Relaxed structures: monolayer GaS on TiN(100)

The learned potential PET-MAD placed the sheet on the contact. DFT then relaxed the sheet and the contact's outer planes.

The sheet on a slab of the contact (Ga10N30S10Ti30), relaxed in r2SCAN+rVV10:
80
Lattice="0 6.1937 0 -8.9398 -3.0968 0 0 0 29.9957" pbc="T T F"
N -7.45 -1.548 7.061
N -4.47 -1.548 7.061
N -7.45 1.548 7.061
N -4.47 1.548 7.061
N -1.49 1.548 7.061
N -1.49 4.645 7.061
Ti -5.96 0 7.215
Ti -2.98 0 7.215
Ti 0 0 7.215
Ti -5.96 3.097 7.215
Ti -2.98 3.097 7.215
Ti 0 3.097 7.215
Ti -7.45 -1.548 9.206
Ti -4.47 -1.548 9.206
N -5.96 0 9.196
N -2.98 0 9.196
N 0 0 9.196
Ti -7.45 1.548 9.206
Ti -4.47 1.548 9.206
Ti -1.49 1.548 9.206
N -5.96 3.097 9.196
N -2.98 3.097 9.196
N 0 3.097 9.196
Ti -1.49 4.645 9.206
N -7.45 -1.548 11.305
N -4.47 -1.548 11.305
Ti -5.96 0 11.296
Ti -2.98 0 11.296
Ti 0 0 11.296
N -7.45 1.548 11.305
N -4.47 1.548 11.305
N -1.49 1.548 11.305
Ti -5.96 3.097 11.296
Ti -2.98 3.097 11.296
Ti 0 3.097 11.296
N -1.49 4.645 11.305
Ti -7.45 -1.548 13.412
Ti -4.47 -1.548 13.412
N -5.96 0 13.412
N -2.98 0 13.412
N 0 0 13.412
Ti -7.45 1.548 13.412
Ti -4.47 1.548 13.412
Ti -1.49 1.548 13.412
N -5.96 3.097 13.412
N -2.98 3.097 13.412
N 0 3.097 13.412
Ti -1.49 4.645 13.412
Ti -5.998 0.001 15.444
Ti -2.979 0.003 15.447
Ti -8.901 3.1 15.445
Ti -5.915 3.098 15.421
Ti -2.98 3.097 15.397
Ti -0.045 3.098 15.42
N -7.45 -1.55 15.501
N -4.468 -1.548 15.502
N -7.449 1.547 15.501
N -4.468 1.546 15.497
N -1.492 1.545 15.497
N -1.491 4.646 15.502
S -6.5 0.01 18.193
S -2.981 0.016 18.179
S -8.402 3.107 18.192
S -4.816 3.092 18.244
S -1.146 3.092 18.244
Ga -6.6 -2.045 19.301
Ga -4.749 1.033 19.331
Ga -1.213 1.033 19.332
Ga -8.302 1.053 19.302
Ga -2.98 4.144 19.279
Ga -6.581 -2.032 21.735
Ga -8.323 1.065 21.736
Ga -2.982 4.165 21.717
Ga -4.759 1.046 21.751
Ga -1.205 1.046 21.752
S -6.555 0.026 22.823
S -2.982 0.018 22.834
S -8.348 3.123 22.824
S -4.772 3.13 22.779
S -1.192 3.13 22.78

The sheet on a slab of the contact (Ga10N36S10Ti36), relaxed in r2SCAN+rVV10:
92
Lattice="0 6.1937 0 -8.9398 -3.0968 0 0 0 32.1126" pbc="T T F"
N -5.96 0 7.061
N -2.98 0 7.061
N 0 0 7.061
N -5.96 3.097 7.061
N -2.98 3.097 7.061
N 0 3.097 7.061
Ti -7.45 -1.548 7.218
Ti -4.47 -1.548 7.218
Ti -7.45 1.548 7.218
Ti -4.47 1.548 7.218
Ti -1.49 1.548 7.218
Ti -1.49 4.645 7.218
N -7.45 -1.548 9.18
N -4.47 -1.548 9.18
Ti -5.96 0 9.217
Ti -2.98 0 9.217
Ti 0 0 9.217
N -7.45 1.548 9.18
N -4.47 1.548 9.18
N -1.49 1.548 9.18
Ti -5.96 3.097 9.217
Ti -2.98 3.097 9.217
Ti 0 3.097 9.217
N -1.49 4.645 9.18
Ti -7.45 -1.548 11.272
Ti -4.47 -1.548 11.272
N -5.96 0 11.313
N -2.98 0 11.313
N 0 0 11.313
Ti -7.45 1.548 11.272
Ti -4.47 1.548 11.272
Ti -1.49 1.548 11.272
N -5.96 3.097 11.313
N -2.98 3.097 11.313
N 0 3.097 11.313
Ti -1.49 4.645 11.272
N -7.45 -1.548 13.368
N -4.47 -1.548 13.368
Ti -5.96 0 13.404
Ti -2.98 0 13.404
Ti 0 0 13.404
N -7.45 1.548 13.368
N -4.47 1.548 13.368
N -1.49 1.548 13.368
Ti -5.96 3.097 13.404
Ti -2.98 3.097 13.404
Ti 0 3.097 13.404
N -1.49 4.645 13.368
Ti -7.45 -1.548 15.476
Ti -4.47 -1.548 15.476
N -5.96 0 15.502
N -2.98 0 15.502
N 0 0 15.502
Ti -7.45 1.548 15.476
Ti -4.47 1.548 15.476
Ti -1.49 1.548 15.476
N -5.96 3.097 15.502
N -2.98 3.097 15.502
N 0 3.097 15.502
Ti -1.49 4.645 15.476
Ti -5.96 0.002 17.512
Ti -2.946 0.001 17.508
Ti -8.9 3.097 17.486
Ti -5.959 3.097 17.467
Ti -3.019 3.097 17.486
Ti -0.035 3.098 17.508
N -7.449 -1.547 17.576
N -4.471 -1.547 17.576
N -7.448 1.545 17.573
N -4.471 1.545 17.573
N -1.49 1.547 17.576
N -1.49 4.644 17.577
S -5.968 0.012 20.283
S -2.442 0.006 20.298
S -7.798 3.091 20.347
S -4.14 3.09 20.348
S -0.554 3.102 20.299
Ga -5.968 -2.053 21.389
Ga -7.738 1.027 21.429
Ga -4.197 1.026 21.429
Ga -0.641 1.045 21.408
Ga -2.354 4.143 21.407
Ga -5.97 -2.027 23.824
Ga -0.629 1.065 23.84
Ga -2.371 4.162 23.839
Ga -7.746 1.046 23.852
Ga -4.193 1.046 23.852
S -5.97 0.021 24.938
S -2.398 0.028 24.925
S -7.761 3.131 24.883
S -4.179 3.131 24.883
S -0.603 3.125 24.925
